Relaxed structures from a DFT study of perovskite CaTiO3 with 2 Ga for Ti and 1 O vacancy in 8 formula units; lowest arrangement found, stress-free

They can include metastable forms, forms that only their symmetry keeps from distorting, and reference structures, such as a clean host or a free molecule. Many lattices were held, and may come from another functional. Learned potentials proposed many of the starting structures, and made any amorphous part.

A crystal, started in the perovskite structure (8 Ca, 2 Ga, 23 O and 6 Ti atoms), loosely relaxed in PBEsol with the lattice free:
39
Lattice="7.6454 0.0065 0.0658 0.0066 7.5717 -0.0047 0.0657 -0.0047 7.6034" pbc="T T T"
O 2.289 2.169 0.02
Ca 0.191 3.845 0.152
Ca 3.965 3.767 0.195
O 5.943 3.785 1.568
O 7.646 6.009 1.596
O 7.621 1.574 1.673
O 2.248 7.557 1.712
Ti 1.958 1.902 1.902
Ti 5.742 1.881 1.917
Ti 1.915 5.651 1.929
Ti 5.783 5.68 1.932
O 1.499 3.782 2.127
O 3.805 2.215 2.242
O 3.819 5.406 2.214
O 5.472 7.56 2.264
Ca 7.53 0.01 3.644
Ca 3.607 7.505 3.641
O 1.708 1.547 3.839
O 5.97 2.188 3.846
O 6.12 5.374 3.803
O 1.61 5.957 3.796
Ca 4.11 3.853 3.898
Ca 0.164 3.759 4.02
O 2.288 3.753 5.338
O 3.893 5.959 5.335
O 6.069 0.022 5.499
Ti 1.996 5.632 5.714
Ti 5.759 5.688 5.734
Ga 1.813 1.903 5.753
Ga 5.936 1.942 5.787
O 5.334 3.775 5.911
O 0.075 5.41 5.982
O 1.924 0.009 6.074
O 7.696 2.29 6.181
Ca 7.552 0.011 7.486
O 5.361 1.582 7.616
O 2.293 5.354 7.606
O 5.493 5.946 7.613
Ca 3.758 7.494 7.569

A crystal, started in the perovskite structure (Ca8Ga2Ti6O23), relaxed in PBEsol with the lattice free:
{"group": "Pm", "cell": {"a": 7.589, "b": 7.62, "c": 7.608, "beta": 90.98}, "sites": [["Ca", "1a", 0.4849, 0, 0.006], ["Ca", "1a", 0.4879, 0, 0.5133], ["Ca", "1a", 0.9701, 0, 0.5052], ["Ca", "1a", 0.9954, 0, 0.0232], ["Ca", "1b", 0.0157, 0.5, 0.9717], ["Ca", "1b", 0.0345, 0.5, 0.4777], ["Ca", "1b", 0.5268, 0.5, 0.465], ["Ca", "1b", 0.5431, 0.5, 0.9834], ["Ga", "2c", 0.2495, 0.2291, 0.7383], ["O", "1a", 0.2195, 0, 0.6717], ["O", "1a", 0.3056, 0, 0.2637], ["O", "1a", 0.7258, 0, 0.1964], ["O", "1a", 0.8014, 0, 0.7792], ["O", "1b", 0.2035, 0.5, 0.2138], ["O", "1b", 0.707, 0.5, 0.7151], ["O", "1b", 0.7885, 0.5, 0.2933], ["O", "2c", 0.0065, 0.206, 0.2835], ["O", "2c", 0.0066, 0.3057, 0.7108], ["O", "2c", 0.2157, 0.2248, 0.9909], ["O", "2c", 0.2956, 0.3027, 0.4955], ["O", "2c", 0.5028, 0.2242, 0.7889], ["O", "2c", 0.5071, 0.2946, 0.2086], ["O", "2c", 0.7179, 0.2066, 0.4962], ["O", "2c", 0.7931, 0.2936, 0.9979], ["Ti", "2c", 0.2589, 0.2539, 0.2449], ["Ti", "2c", 0.7561, 0.2521, 0.7429], ["Ti", "2c", 0.7595, 0.25, 0.2434]]}

A crystal, started in the perovskite structure (Ca8Ga2Ti6O23), relaxed in r2SCAN+rVV10 with the lattice free:
{"group": "Pm", "cell": {"a": 7.594, "b": 7.626, "c": 7.61, "beta": 90.84}, "sites": [["Ca", "1a", 0.4861, 0, 0.0042], ["Ca", "1a", 0.4882, 0, 0.5135], ["Ca", "1a", 0.9729, 0, 0.5058], ["Ca", "1a", 0.9967, 0, 0.0203], ["Ca", "1b", 0.0157, 0.5, 0.9735], ["Ca", "1b", 0.0326, 0.5, 0.4785], ["Ca", "1b", 0.5262, 0.5, 0.4659], ["Ca", "1b", 0.5391, 0.5, 0.9829], ["Ga", "2c", 0.2497, 0.2299, 0.7384], ["O", "1a", 0.2198, 0, 0.6785], ["O", "1a", 0.3044, 0, 0.2635], ["O", "1a", 0.7261, 0, 0.1966], ["O", "1a", 0.7991, 0, 0.7786], ["O", "1b", 0.2051, 0.5, 0.2155], ["O", "1b", 0.7087, 0.5, 0.7145], ["O", "1b", 0.7886, 0.5, 0.2915], ["O", "2c", 0.0067, 0.2067, 0.2828], ["O", "2c", 0.007, 0.3039, 0.7108], ["O", "2c", 0.2167, 0.228, 0.9904], ["O", "2c", 0.295, 0.3012, 0.4963], ["O", "2c", 0.5023, 0.2262, 0.7875], ["O", "2c", 0.5071, 0.2935, 0.2088], ["O", "2c", 0.7184, 0.2073, 0.4958], ["O", "2c", 0.7928, 0.2924, 0.9973], ["Ti", "2c", 0.2586, 0.2538, 0.2451], ["Ti", "2c", 0.7562, 0.2524, 0.7429], ["Ti", "2c", 0.7592, 0.2497, 0.2432]]}

A crystal, started in the perovskite structure (Ca8Ga2Ti6O23), relaxed in LDA with the lattice free:
{"group": "Pm", "cell": {"a": 7.514, "b": 7.54, "c": 7.532, "beta": 91.08}, "sites": [["Ca", "1a", 0.483, 0, 0.0065], ["Ca", "1a", 0.487, 0, 0.5159], ["Ca", "1a", 0.9686, 0, 0.5065], ["Ca", "1a", 0.9948, 0, 0.0246], ["Ca", "1b", 0.0172, 0.5, 0.9704], ["Ca", "1b", 0.0356, 0.5, 0.4771], ["Ca", "1b", 0.5275, 0.5, 0.4636], ["Ca", "1b", 0.5438, 0.5, 0.982], ["Ga", "2c", 0.2494, 0.2296, 0.7383], ["O", "1a", 0.2188, 0, 0.6716], ["O", "1a", 0.3078, 0, 0.2643], ["O", "1a", 0.7255, 0, 0.1938], ["O", "1a", 0.8025, 0, 0.7797], ["O", "1b", 0.2021, 0.5, 0.2139], ["O", "1b", 0.7056, 0.5, 0.7137], ["O", "1b", 0.7896, 0.5, 0.2945], ["O", "2c", 0.0068, 0.3065, 0.7098], ["O", "2c", 0.007, 0.2044, 0.2845], ["O", "2c", 0.2148, 0.2242, 0.9908], ["O", "2c", 0.2968, 0.3032, 0.496], ["O", "2c", 0.5026, 0.2234, 0.7899], ["O", "2c", 0.5073, 0.296, 0.2072], ["O", "2c", 0.7166, 0.2053, 0.4956], ["O", "2c", 0.7945, 0.2951, 0.9973], ["Ti", "2c", 0.2586, 0.2536, 0.2452], ["Ti", "2c", 0.7564, 0.2522, 0.7436], ["Ti", "2c", 0.7589, 0.2499, 0.2439]]}
